Relaxed surfaces of Tl3PaS4 (I-43m)

Miller indices refer to the conventional cell with roughly a = 7.8 Å. A slab's termination, or an adsorbate's site, needn't be the most stable one. Unless it was free, the lattice is the bulk crystal's, which may come from another functional.

A (310) slab (5 Pa, 20 S and 15 Tl atoms), relaxed in r2SCAN+rVV10 with the first 14 atoms held:
40
Lattice="7.6659 0 0 -3.833 12.1209 0 0 0 27.6209" pbc="T T F"
S 6.204 3.924 11.961
S -2.371 7.847 12.311
Tl 0 1.212 12.598
Tl 3.833 1.212 12.598
S 1.462 6.698 12.886
S 2.371 10.622 13.236
Pa 0 4.848 13.81
Tl 3.833 4.848 13.81
S -1.462 11.196 14.385
S 1.462 2.999 14.735
Tl 0 8.485 15.023
Tl 3.833 8.485 15.023
S 5.295 1.85 15.31
S -1.462 5.773 15.66
Tl -1.486 10.985 7.758
S 3.637 3.845 7.983
Pa 2.349 2.074 9.13
Tl 6.177 2.866 9.052
S -2.191 8.901 9.188
S 4.396 0.695 9.597
S 0.692 0.121 9.839
S 2.102 8.909 9.985
Tl -0.365 6.716 10.312
Tl 3.464 6.081 10.362
S 1.945 3.385 11.184
Pa 4.093 9.823 11.202
Tl 0.094 10.118 11.567
Tl 3.905 11.626 16.133
Pa 0.317 11.933 16.344
S 1.946 6.345 16.398
Tl 3.371 3.633 17.237
Tl -0.538 2.9 17.339
S 2.112 0.714 17.64
S 0.503 9.529 17.852
S 4.327 8.992 18.06
S 5.429 0.568 18.407
Pa 2.252 7.658 18.476
Tl -1.607 6.824 18.588
S 3.456 5.854 19.657
Tl -0.538 11.584 19.959

A (100) slab (3 Pa, 12 S and 9 Tl atoms), relaxed in r2SCAN+rVV10 with the first 8 atoms held:
24
Lattice="7.6659 0 0 0 7.6659 0 0 0 26.0905" pbc="T T F"
S 5.295 2.371 11.583
S 2.371 5.295 11.583
Tl 0 0 13.045
Tl 3.833 0 13.045
Tl 0 3.833 13.045
Pa 3.833 3.833 13.045
S 2.371 2.371 14.508
S 5.295 5.295 14.508
S 6.316 1.35 8.089
S 1.35 6.316 8.089
Tl 3.833 0 9.295
Tl 0 3.833 9.295
Tl 3.833 3.833 9.279
Pa 0 0 9.64
S 1.639 1.639 10.818
S 6.026 6.026 10.818
S 6.026 1.639 15.273
S 1.639 6.026 15.273
Pa 0 0 16.45
Tl 3.833 0 16.796
Tl 0 3.833 16.796
Tl 3.833 3.833 16.811
S 1.35 1.35 18.001
S 6.316 6.316 18.001

A (100) slab (5 Pa, 20 S and 15 Tl atoms), relaxed in r2SCAN+rVV10 with the first 12 atoms held:
40
Lattice="7.6659 0 0 0 7.6659 0 0 0 33.7564" pbc="T T F"
S 2.371 2.371 14.508
S 5.295 5.295 14.508
S 6.204 1.462 15.416
S 1.462 6.204 15.416
Pa 0 0 16.878
Tl 3.833 0 16.878
Tl 0 3.833 16.878
Tl 3.833 3.833 16.878
S 1.462 1.462 18.34
S 6.204 6.204 18.34
S 5.295 2.371 19.249
S 2.371 5.295 19.249
S 6.383 1.283 8.375
S 1.283 6.383 8.375
Tl 3.833 0 9.347
Tl 0 3.833 9.347
Tl 3.833 3.833 9.272
Pa 0 0 10.047
S 1.767 1.767 10.887
S 5.899 5.899 10.887
S 5.403 2.263 11.693
S 2.263 5.403 11.693
Pa 3.833 3.833 12.929
Tl 3.833 0 13.109
Tl 0 3.833 13.109
Tl 0 0 13.325
Tl 0 0 20.431
Tl 3.833 0 20.647
Tl 0 3.833 20.647
Pa 3.833 3.833 20.828
S 2.263 2.263 22.063
S 5.403 5.403 22.063
S 5.899 1.767 22.869
S 1.767 5.899 22.869
Pa 0 0 23.709
Tl 3.833 0 24.409
Tl 0 3.833 24.409
Tl 3.833 3.833 24.485
S 1.283 1.283 25.381
S 6.383 6.383 25.381
